Relaxed structures: Im-3m Ta(110) on Pnma MoO3(100)

9 cells of Ta(110) on 5 of MoO3(100), with [1-12] along [02-1]; the film is strained by +4.7% and −0.5% in the plane and −1.9% along its normal. The learned potential PET-MAD placed the film on the substrate, for up to three pairs of terminations. DFT then relaxed up to 6 Å on each side of the interface, with the rest of the substrate held and the rest of the film rigid, and the same atoms of each slab alone.

The interface (Mo30O90Ta45), relaxed in r2SCAN+rVV10:
165
Lattice="-7.3737 3.9015 0 -3.6869 -7.8029 0 0 0 44.8" pbc="T T F"
O -10.141 -3.789 7.288
O -6.455 -3.789 7.288
O -2.768 -3.789 7.288
O -6.455 0.112 7.288
O -2.768 0.112 7.288
Mo -10.141 -3.619 8.945
Mo -6.454 -3.619 8.945
Mo -2.768 -3.619 8.945
Mo -6.454 0.282 8.945
Mo -2.768 0.282 8.945
O -6.456 -5.787 9.161
O -2.769 -5.787 9.161
O -6.456 -1.886 9.161
O -2.769 -1.886 9.161
O -6.456 2.015 9.161
O -8.299 -3.917 9.486
O -4.612 -3.917 9.486
O -8.299 -0.015 9.486
O -4.612 -0.015 9.486
O -0.925 -0.015 9.486
O -10.143 -3.9 11.323
O -6.456 -3.9 11.323
O -2.77 -3.9 11.323
O -6.456 0.001 11.323
O -2.77 0.001 11.323
O -4.614 -5.923 11.623
O -8.301 -2.022 11.623
O -4.614 -2.022 11.623
O -8.3 1.88 11.623
O -4.614 1.88 11.623
Mo -8.297 -4.194 11.85
Mo -4.61 -4.194 11.85
Mo -8.297 -0.292 11.85
Mo -4.61 -0.292 11.85
Mo -0.923 -0.292 11.85
O -8.296 -4.035 13.515
O -4.609 -4.035 13.515
O -8.296 -0.134 13.515
O -4.609 -0.134 13.515
O -0.922 -0.134 13.515
O -6.452 -5.986 14.11
O -10.139 -2.085 14.11
O -6.452 -2.085 14.11
O -2.765 -2.085 14.11
O -6.452 1.817 14.11
Mo -6.452 -6.152 15.776
Mo -10.139 -2.25 15.776
Mo -6.452 -2.25 15.776
Mo -2.765 -2.25 15.776
Mo -6.452 1.651 15.776
O -10.139 -3.984 15.998
O -6.452 -3.984 15.998
O -2.765 -3.984 15.998
O -6.452 -0.082 15.998
O -2.765 -0.082 15.998
O -4.609 -5.853 16.307
O -8.296 -1.951 16.307
O -4.609 -1.951 16.307
O -0.922 -1.951 16.307
O -4.609 1.95 16.307
O -6.452 -5.852 18.127
O -2.765 -5.852 18.127
O -6.452 -1.95 18.127
O -2.765 -1.95 18.127
O -6.452 1.951 18.127
O -8.296 -3.819 18.435
O -4.609 -3.819 18.435
O -8.296 0.082 18.435
O -4.609 0.082 18.435
O -0.922 0.082 18.435
Mo -4.609 -5.553 18.657
Mo -8.296 -1.651 18.657
Mo -4.609 -1.651 18.657
Mo -0.922 -1.651 18.657
Mo -4.609 2.25 18.657
O -4.609 -5.718 20.323
O -8.296 -1.817 20.323
O -4.609 -1.817 20.323
O -0.922 -1.817 20.323
O -4.609 2.085 20.323
O -10.139 -3.767 20.918
O -6.452 -3.767 20.918
O -2.765 -3.767 20.918
O -6.452 0.134 20.918
O -2.765 0.134 20.918
Mo -10.152 -3.748 22.573
Mo -6.468 -3.726 22.568
Mo -2.748 -3.74 22.575
Mo -6.432 0.148 22.573
Mo -2.774 0.182 22.592
O -6.483 -5.699 22.824
O -2.75 -1.881 22.811
O -6.398 -1.824 22.797
O -6.44 2.075 22.835
O -2.8 -5.74 22.856
O -4.612 -3.841 23.266
O -8.312 -3.637 23.288
O -8.277 0.007 23.288
O -4.627 0.128 23.305
O -0.906 0.1 23.297
O -2.814 0.001 24.935
O -4.509 2.239 25.093
Mo -4.662 -4.201 25.249
O -2.851 -3.8 25.159
O -6.346 -3.429 25.156
O -8.215 1.915 25.202
Mo -8.272 -3.704 25.333
O -6.412 -0.019 25.271
Mo -8.303 0.098 25.343
O -10.127 -3.794 25.392
Mo -0.958 -0.147 25.368
Mo -4.599 0.448 25.428
O -4.783 -5.917 25.504
O -8.344 -1.795 26.32
O -4.331 -1.061 26.81
O -4.607 -3.782 27.227
O -7.816 -4.205 27.297
O -1.787 -0.098 27.282
O -8.676 0.594 27.299
O -5.363 1.137 27.303
Ta -3.603 0.464 28.25
Ta -8.196 -2.402 28.301
Ta -2.849 -4.264 28.44
Ta -4.843 -2.062 28.404
Ta -6.862 0.114 28.43
Ta -4.084 -6.899 28.452
Ta -6.129 -4.668 28.461
Ta -1.435 -1.7 28.529
Ta -5.653 2.781 28.499
Ta -7.716 -4.965 30.72
Ta -4.441 -4.538 30.723
Ta -9.779 -2.782 30.7
Ta -6.503 -2.363 30.697
Ta -3.182 -1.943 30.681
Ta -8.52 -0.231 30.693
Ta -5.236 0.214 30.707
Ta -1.96 0.683 30.694
Ta -7.263 2.388 30.77
Ta -4.015 -6.946 32.978
Ta -6.063 -4.778 32.978
Ta -2.786 -4.345 32.978
Ta -8.111 -2.611 32.978
Ta -4.834 -2.177 32.978
Ta -1.557 -1.744 32.978
Ta -6.883 -0.01 32.978
Ta -3.605 0.424 32.978
Ta -5.654 2.591 32.978
Ta -7.702 -4.994 35.302
Ta -4.425 -4.561 35.302
Ta -9.75 -2.827 35.302
Ta -6.473 -2.393 35.302
Ta -3.196 -1.96 35.302
Ta -8.521 -0.226 35.302
Ta -5.244 0.208 35.302
Ta -1.967 0.641 35.302
Ta -7.292 2.375 35.302
Ta -4.017 -6.947 37.461
Ta -6.065 -4.779 37.461
Ta -2.788 -4.346 37.461
Ta -8.114 -2.612 37.461
Ta -4.836 -2.179 37.461
Ta -1.559 -1.745 37.461
Ta -6.885 -0.011 37.461
Ta -3.607 0.423 37.461
Ta -5.656 2.59 37.461

The strained slab of Im-3m Ta(110) alone (Ta45), relaxed in r2SCAN+rVV10:
45
Lattice="-7.3737 3.9015 0 -3.6869 -7.8029 0 0 0 22.4" pbc="T T F"
Ta -4.093 -7.01 6.722
Ta -6.14 -4.843 6.723
Ta -2.863 -4.41 6.723
Ta -8.188 -2.675 6.723
Ta -4.911 -2.241 6.723
Ta -1.635 -1.808 6.723
Ta -6.96 -0.073 6.723
Ta -3.683 0.36 6.722
Ta -5.732 2.528 6.723
Ta -7.779 -5.059 8.916
Ta -4.502 -4.626 8.917
Ta -9.827 -2.892 8.917
Ta -6.55 -2.458 8.917
Ta -3.273 -2.024 8.917
Ta -8.598 -0.29 8.917
Ta -5.321 0.143 8.917
Ta -2.044 0.577 8.917
Ta -7.37 2.311 8.917
Ta -4.092 -7.01 11.201
Ta -6.14 -4.842 11.201
Ta -2.863 -4.409 11.201
Ta -8.189 -2.675 11.201
Ta -4.911 -2.241 11.201
Ta -1.634 -1.808 11.201
Ta -6.96 -0.074 11.201
Ta -3.683 0.36 11.201
Ta -5.731 2.527 11.201
Ta -7.779 -5.058 13.525
Ta -4.502 -4.625 13.525
Ta -9.828 -2.891 13.525
Ta -6.55 -2.457 13.525
Ta -3.273 -2.024 13.525
Ta -8.598 -0.29 13.525
Ta -5.321 0.144 13.525
Ta -2.044 0.577 13.525
Ta -7.37 2.311 13.525
Ta -4.094 -7.011 15.684
Ta -6.143 -4.843 15.684
Ta -2.865 -4.41 15.684
Ta -8.191 -2.676 15.684
Ta -4.914 -2.242 15.684
Ta -1.636 -1.809 15.684
Ta -6.962 -0.075 15.684
Ta -3.685 0.359 15.684
Ta -5.733 2.526 15.684
